Relaxed structures: R-3c Al2O3(01-12) on R-3 MgPdF6(01-12)

1 cell of Al2O3(01-12) on 1 of MgPdF6(01-12), with [2-1-10] along [2-1-10]; the film is strained by +3.8% and +2.3% in the plane and −1.9% along its normal. The learned potential PET-MAD placed the film on the substrate, for up to three pairs of terminations. DFT then relaxed up to 6 Å on each side of the interface, with the rest of the substrate held and the rest of the film rigid, and the same atoms of each slab alone.

The interface (20 Al, 36 F, 6 Mg, 30 O and 6 Pd atoms), relaxed in r2SCAN+rVV10:
98
Lattice="4.859 0 0 0 5.3086 0 0 0 51.2" pbc="T T F"
F 4.172 2.333 6.653
F 0.878 0.51 7.835
F 1.552 3.158 7.838
Pd 0.008 2.142 8.369
Mg 2.35 4.762 8.586
F 3.323 1.123 8.877
F 4.024 3.791 8.886
F 0.721 1.931 10.188
F 1.63 4.591 10.355
F 3.959 0.047 11.491
F 3.241 2.742 11.515
Mg 0.004 1.725 12.033
Pd 2.421 4.377 12.086
F 1.609 0.714 12.611
F 0.874 3.404 12.625
F 3.165 4.155 13.832
F 4.123 1.514 13.896
F 1.556 2.265 15.102
F 0.82 4.954 15.116
Pd 0 1.292 15.65
Mg 2.429 3.946 15.65
F 3.303 0.319 16.198
F 4.039 2.938 16.184
F 0.736 1.07 17.404
F 1.694 3.737 17.468
F 3.25 1.869 18.689
F 3.986 4.488 18.674
Mg 0 0.861 19.222
Pd 2.429 3.515 19.222
F 0.874 2.543 19.77
F 1.609 5.162 19.756
F 4.123 0.653 21.041
F 3.165 3.293 20.977
F 1.556 1.403 22.247
F 0.82 4.093 22.261
Pd 0.001 0.424 22.8
Mg 2.429 3.083 22.774
F 4.055 2.09 23.308
F 3.312 4.755 23.321
F 0.687 0.171 24.56
F 1.741 3.115 24.669
F 3.257 0.891 25.464
F 4.137 3.524 25.961
Pd 2.555 2.477 26.26
F 0.979 1.5 26.625
Mg 4.766 5.221 26.69
F 1.882 4.112 27.277
F 3.441 1.542 27.702
O 4.834 5.062 28.811
O 0.802 2.406 29.046
Al 1.502 4.117 29.278
Al 4.118 1.555 29.36
O 2.559 0.353 29.874
O 3.07 3.058 29.883
Al 1.606 1.82 30.597
Al 3.996 4.528 30.593
O 4.757 1.075 31.027
O 0.817 3.828 31.025
O 2.321 1.952 32.29
O 3.251 4.611 32.304
Al 4.001 1.18 32.692
Al 1.566 3.854 32.678
O 0.624 0.019 33.376
O 0.084 2.668 33.358
Al 1.567 1.498 34.028
Al 3.995 4.153 34.027
O 3.253 0.732 34.391
O 2.308 3.385 34.391
O 0.823 1.59 35.717
O 4.738 4.245 35.716
Al 3.997 0.821 36.08
Al 1.564 3.476 36.079
O 3.052 2.304 36.757
O 2.509 4.959 36.756
Al 1.565 1.133 37.433
Al 3.996 3.787 37.434
O 4.738 0.365 37.797
O 0.823 3.02 37.797
O 2.309 1.225 39.122
O 3.253 3.879 39.123
Al 3.994 0.456 39.485
Al 1.567 3.109 39.486
O 0.08 1.939 40.162
O 0.623 4.593 40.163
Al 1.561 0.766 40.833
Al 4 3.421 40.834
O 3.24 0.004 41.235
O 2.321 2.659 41.235
O 0.802 0.827 42.475
O 4.758 3.481 42.475
Al 3.968 0.109 42.95
Al 1.592 2.765 42.949
O 3.03 1.579 43.708
O 2.53 4.234 43.707
Al 1.414 0.464 44.167
Al 4.147 3.118 44.167
O 0.759 2.173 44.568
O 4.8 4.827 44.569

The strained slab of R-3c Al2O3(01-12) alone (20 Al and 30 O atoms), relaxed in r2SCAN+rVV10:
50
Lattice="4.859 0 0 0 5.3086 0 0 0 28.8" pbc="T T F"
O 0.776 2.447 6.596
O 4.819 5.101 6.596
Al 4.164 1.502 6.996
Al 1.431 4.157 6.996
O 2.548 0.386 7.46
O 3.047 3.04 7.46
Al 1.609 1.86 8.212
Al 3.986 4.514 8.211
O 4.773 1.145 8.689
O 0.822 3.799 8.689
O 2.337 1.963 9.921
O 3.259 4.617 9.921
Al 4.017 1.203 10.331
Al 1.579 3.858 10.331
O 0.636 0.027 11.012
O 0.1 2.682 11.012
Al 1.583 1.508 11.664
Al 4.012 4.162 11.663
O 3.27 0.741 12.027
O 2.325 3.394 12.027
O 0.84 1.599 13.353
O 4.755 4.255 13.352
Al 4.013 0.83 13.716
Al 1.581 3.485 13.715
O 3.069 2.314 14.393
O 2.526 4.968 14.392
Al 1.582 1.142 15.069
Al 4.013 3.796 15.07
O 4.755 0.374 15.433
O 0.84 3.029 15.433
O 2.325 1.235 16.758
O 3.269 3.888 16.759
Al 4.011 0.465 17.121
Al 1.584 3.119 17.122
O 0.097 1.948 17.798
O 0.639 4.602 17.799
Al 1.578 0.776 18.469
Al 4.017 3.43 18.47
O 3.257 0.014 18.871
O 2.338 2.668 18.871
O 0.819 0.836 20.11
O 4.775 3.49 20.111
Al 3.985 0.119 20.586
Al 1.609 2.774 20.585
O 3.046 1.589 21.344
O 2.547 4.244 21.343
Al 1.43 0.473 21.803
Al 4.164 3.127 21.803
O 0.776 2.183 22.204
O 4.817 4.836 22.205
